Relaxed surfaces of Hf2Zr2O (C2/m)

Miller indices refer to the conventional cell with roughly a = 11.7 Å, b = 3.2 Å, c = 5.6 Å, beta = 118.4°. A slab's termination, or an adsorbate's site, needn't be the most stable one. Unless it was free, the lattice is the bulk crystal's, which may come from another functional.

A (100) slab (8 Hf, 4 O and 8 Zr atoms), relaxed in r2SCAN:
20
Lattice="6.4876 0 0 3.2438 5.633 0 0 0 25.257" pbc="T T F"
O 6.488 0.012 7.833
Zr 4.84 4.681 8.746
Zr 8.135 4.681 8.746
Hf 6.488 1.78 8.846
Hf 3.244 1.831 9
Hf 1.612 0.862 11.281
Hf 4.876 0.862 11.281
Zr 3.244 3.686 11.324
Zr 6.488 3.655 11.287
O 1.609 2.707 12.629
O 4.879 2.707 12.629
Zr 3.244 1.729 13.933
Zr 6.488 1.76 13.97
Hf 4.876 4.553 13.976
Hf 8.099 4.553 13.976
Hf 3.244 3.584 16.257
Hf 6.488 3.634 16.411
Zr 1.647 0.734 16.511
Zr 4.84 0.734 16.511
O 6.488 5.403 17.424

A (100) slab with H added as an adsorbate (1 H, 8 Hf, 4 O and 8 Zr atoms), relaxed in r2SCAN with the first 11 atoms held:
21
Lattice="6.4876 0 0 3.2438 5.633 0 0 0 25.257" pbc="T T F"
O 6.488 0.012 6.583
Zr 4.84 4.681 7.496
Zr 8.135 4.681 7.496
Hf 6.488 1.78 7.596
Hf 3.244 1.831 7.75
Hf 1.612 0.862 10.031
Hf 4.876 0.862 10.031
Zr 6.488 3.655 10.037
Zr 3.244 3.686 10.074
O 1.609 2.707 11.379
O 4.879 2.707 11.379
Zr 3.244 1.725 12.693
Zr 6.487 1.754 12.724
Hf 4.874 4.549 12.735
Hf 8.1 4.548 12.735
Hf 3.243 3.574 15.037
Zr 1.656 0.737 15.249
Zr 4.831 0.738 15.25
Hf 6.488 3.629 15.153
H 3.243 5.318 16.179
O 6.488 5.377 16.175

A (100) slab with H added as an adsorbate (1 H, 8 Hf, 4 O and 8 Zr atoms), relaxed in r2SCAN with the first 11 atoms held:
21
Lattice="6.4876 0 0 3.2438 5.633 0 0 0 25.257" pbc="T T F"
O 6.488 0.012 6.583
Zr 4.84 4.681 7.496
Zr 8.135 4.681 7.496
Hf 6.488 1.78 7.596
Hf 3.244 1.831 7.75
Hf 1.612 0.862 10.031
Hf 4.876 0.862 10.031
Zr 6.488 3.655 10.037
Zr 3.244 3.686 10.074
O 1.609 2.707 11.379
O 4.879 2.707 11.379
Zr 3.249 1.736 12.692
Zr 6.489 1.767 12.727
Hf 4.878 4.553 12.727
Hf 8.097 4.561 12.727
Hf 3.242 3.598 15.025
Zr 1.65 0.748 15.221
Hf 6.475 3.644 15.183
Zr 4.838 0.745 15.269
H 4.782 2.759 16.158
O 6.454 5.431 16.186

A (100) slab with H added as an adsorbate (1 H, 8 Hf, 4 O and 8 Zr atoms), relaxed in r2SCAN with the first 11 atoms held:
21
Lattice="6.4876 0 0 3.2438 5.633 0 0 0 25.257" pbc="T T F"
O 6.488 0.012 6.583
Zr 4.84 4.681 7.496
Zr 8.135 4.681 7.496
Hf 6.488 1.78 7.596
Hf 3.244 1.831 7.75
Hf 1.612 0.862 10.031
Hf 4.876 0.862 10.031
Zr 6.488 3.655 10.037
Zr 3.244 3.686 10.074
O 1.609 2.707 11.379
O 4.879 2.707 11.379
Zr 3.244 1.704 12.691
Zr 6.488 1.732 12.669
Hf 4.893 4.534 12.732
Hf 8.083 4.534 12.732
Hf 3.244 3.564 15.002
Hf 6.488 3.583 15.203
Zr 1.634 0.706 15.3
Zr 4.854 0.706 15.3
H 6.488 1.728 16.122
O 6.488 5.374 16.175

A (100) slab with S added as an adsorbate (8 Hf, 4 O, 1 S and 8 Zr atoms), relaxed in r2SCAN with the first 11 atoms held:
21
Lattice="6.4876 0 0 3.2438 5.633 0 0 0 25.257" pbc="T T F"
O 6.488 0.012 6.583
Zr 4.84 4.681 7.496
Zr 8.135 4.681 7.496
Hf 6.488 1.78 7.596
Hf 3.244 1.831 7.75
Hf 1.612 0.862 10.031
Hf 4.876 0.862 10.031
Zr 6.488 3.655 10.037
Zr 3.244 3.686 10.074
O 1.609 2.707 11.379
O 4.879 2.707 11.379
Zr 3.244 1.714 12.683
Zr 6.488 1.747 12.729
Hf 4.859 4.549 12.728
Hf 8.116 4.549 12.728
Hf 3.244 3.499 15.068
Hf 6.488 3.624 15.099
Zr 1.66 0.71 15.303
Zr 4.827 0.71 15.303
O 6.488 5.33 16.169
S 3.244 5.166 16.87

A (100) slab with S added as an adsorbate (8 Hf, 4 O, 1 S and 8 Zr atoms), relaxed in r2SCAN with the first 11 atoms held:
21
Lattice="6.4876 0 0 3.2438 5.633 0 0 0 25.257" pbc="T T F"
O 6.488 0.012 6.583
Zr 4.84 4.681 7.496
Zr 8.135 4.681 7.496
Hf 6.488 1.78 7.596
Hf 3.244 1.831 7.75
Hf 1.612 0.862 10.031
Hf 4.876 0.862 10.031
Zr 6.488 3.655 10.037
Zr 3.244 3.686 10.074
O 1.609 2.707 11.379
O 4.879 2.707 11.379
Zr 3.254 1.746 12.684
Zr 6.488 1.764 12.735
Hf 4.873 4.544 12.738
Hf 8.087 4.562 12.721
Hf 3.179 3.635 15.075
Zr 1.666 0.771 15.164
Hf 6.472 3.671 15.246
Zr 4.825 0.766 15.289
O 6.438 5.482 16.179
S 4.672 2.815 16.847

A (100) slab with S added as an adsorbate (8 Hf, 4 O, 1 S and 8 Zr atoms), relaxed in r2SCAN with the first 11 atoms held:
21
Lattice="6.4876 0 0 3.2438 5.633 0 0 0 25.257" pbc="T T F"
O 6.488 0.012 6.583
Zr 4.84 4.681 7.496
Zr 8.135 4.681 7.496
Hf 6.488 1.78 7.596
Hf 3.244 1.831 7.75
Hf 1.612 0.862 10.031
Hf 4.876 0.862 10.031
Zr 6.488 3.655 10.037
Zr 3.244 3.686 10.074
O 1.609 2.707 11.379
O 4.879 2.707 11.379
Zr 3.244 1.711 12.675
Zr 6.487 1.732 12.707
Hf 4.892 4.547 12.71
Hf 8.082 4.546 12.712
Hf 3.243 3.538 14.933
Hf 6.485 3.582 15.243
Zr 1.629 0.673 15.385
Zr 4.853 0.674 15.386
O 6.485 5.352 16.239
S 6.486 1.759 16.996
